Relaxed point defects in CaNiAl2 (Cmcm)

Each is one defect in a periodic cell, named by the atoms that it adds and removes. Nearby atoms may have rearranged, and its site needn't be the most stable one. Unless it was free, the lattice is the bulk crystal's, which may come from another functional.

One Ca vacancy (Al24Ca11Ni12), relaxed in r2SCAN+rVV10:
47
Lattice="0 10.382 0 6.0672 -5.191 -7.0241 -6.0672 5.191 -7.0241" pbc="T T T"
Al 0 1.98 -13.596
Ni 0 7.432 -12.292
Al 0 1.98 -10.988
Al -2.038 6.939 -10.958
Al 2.038 6.939 -10.958
Al -2.039 3.448 -10.139
Al 2.039 3.448 -10.139
Al 0 8.532 -10.132
Ca 0 5.678 -8.861
Ca 1.991 0.537 -8.803
Ni 0 2.917 -8.766
Ni 4.046 2.897 -8.767
Ca -4.076 5.728 -8.758
Ca 4.076 5.728 -8.758
Ni -2.021 8.088 -8.793
Ni 2.021 8.088 -8.793
Ca -1.991 10.919 -8.803
Ni -4.046 13.279 -8.767
Al 0 8.57 -7.453
Al 4.028 -1.743 -7.421
Al -2.028 3.417 -7.437
Al 2.028 3.417 -7.437
Al -4.028 8.639 -7.421
Al 4.029 1.748 -6.602
Al 0 1.796 -6.605
Al -2.014 6.962 -6.62
Al 2.014 6.962 -6.62
Al -4.029 12.13 -6.602
Ni 4.009 -2.922 -5.268
Ca 2 -0.534 -5.268
Ni -2.02 2.277 -5.268
Ni 2.02 2.277 -5.268
Ca -4.08 4.662 -5.268
Ca 0 4.67 -5.268
Ca 4.08 4.662 -5.268
Ni -4.009 7.461 -5.268
Ni 0 7.47 -5.268
Ca -2 9.848 -5.268
Al 0 1.796 -3.931
Al -2.014 6.962 -3.916
Al 2.014 6.962 -3.916
Al -2.028 3.417 -3.099
Al 2.028 3.417 -3.099
Al 0 8.57 -3.084
Ni 0 2.917 -1.77
Ca 0 5.678 -1.675
Al 0 8.532 -0.404

One Ni vacancy (Al24Ca12Ni11), relaxed in r2SCAN+rVV10:
47
Lattice="0 10.382 0 6.0672 -5.191 -7.0241 -6.0672 5.191 -7.0241" pbc="T T T"
Al 0 1.865 -13.613
Ca 0 4.807 -12.292
Al 0 1.865 -10.971
Al -2.095 6.907 -10.901
Al 2.095 6.907 -10.901
Al -2.03 3.458 -10.131
Al 2.03 3.458 -10.131
Al 0 8.506 -10.087
Ca 1.974 0.526 -8.836
Ni 0 2.912 -8.787
Ni 4.041 2.896 -8.768
Ni -2.026 8.087 -8.792
Ni 2.026 8.087 -8.792
Ca -1.974 10.908 -8.836
Ni -4.041 13.278 -8.768
Ca -4.093 5.717 -8.724
Ca 0 5.706 -8.721
Ca 4.093 5.717 -8.724
Al -2.01 3.398 -7.45
Al 2.01 3.398 -7.45
Al 4.037 -1.733 -7.429
Al -4.037 8.649 -7.429
Al 0 8.611 -7.424
Al 3.973 1.716 -6.659
Al -3.973 12.098 -6.659
Al 0 1.768 -6.616
Al -2.033 6.991 -6.609
Al 2.033 6.991 -6.609
Ni 4.04 -2.888 -5.268
Ca 2.007 -0.521 -5.268
Ni -2.034 2.295 -5.268
Ni 2.034 2.295 -5.268
Ca -4.049 4.651 -5.268
Ca 0 4.661 -5.268
Ca 4.049 4.651 -5.268
Ni -4.04 7.494 -5.268
Ni 0 7.474 -5.268
Ca -2.007 9.861 -5.268
Al 0 1.768 -3.92
Al -2.033 6.991 -3.927
Al 2.033 6.991 -3.927
Al -2.01 3.398 -3.086
Al 2.01 3.398 -3.086
Al 0 8.611 -3.112
Ca 0 5.706 -1.815
Ni 0 2.912 -1.749
Al 0 8.506 -0.449

One Al vacancy (Al23Ca12Ni12), relaxed in r2SCAN+rVV10:
47
Lattice="0 10.382 0 6.0672 -5.191 -7.0241 -6.0672 5.191 -7.0241" pbc="T T T"
Ca 0 4.589 -12.363
Ni 0 7.445 -12.292
Al 0 1.815 -10.971
Al -2.022 6.943 -10.953
Al 2.022 6.943 -10.953
Al -2.018 3.433 -10.103
Al 2.018 3.433 -10.103
Al 0 8.565 -10.126
Ca 2.001 0.53 -8.779
Ni 0 2.91 -8.755
Ni 4.039 2.911 -8.781
Ca -4.082 5.736 -8.759
Ca 0 5.709 -8.792
Ca 4.082 5.736 -8.759
Ni -2.011 8.09 -8.788
Ni 2.011 8.09 -8.788
Ca -2.001 10.912 -8.779
Ni -4.039 13.293 -8.781
Al 4.053 -1.797 -7.438
Al -2.023 3.426 -7.425
Al 2.023 3.426 -7.425
Al -4.053 8.585 -7.438
Al 0 8.585 -7.437
Al 0 1.783 -6.602
Al 4.025 1.765 -6.608
Al -2.03 6.956 -6.616
Al 2.03 6.956 -6.616
Al -4.025 12.147 -6.608
Ca 2.023 -0.541 -5.261
Ni -2.021 2.277 -5.265
Ni 2.021 2.277 -5.265
Ca -4.071 4.673 -5.266
Ca 0 4.666 -5.281
Ca 4.071 4.673 -5.266
Ni 0 7.469 -5.26
Ca -2.023 9.841 -5.261
Ni 4.018 -2.875 -5.234
Ni -4.018 7.507 -5.234
Al 0 1.801 -3.918
Al -2.029 6.96 -3.921
Al 2.029 6.96 -3.921
Al -2.042 3.402 -3.102
Al 2.042 3.402 -3.102
Al 0 8.582 -3.091
Ni 0 2.962 -1.76
Ca 0 5.682 -1.781
Al 0 8.467 -0.428
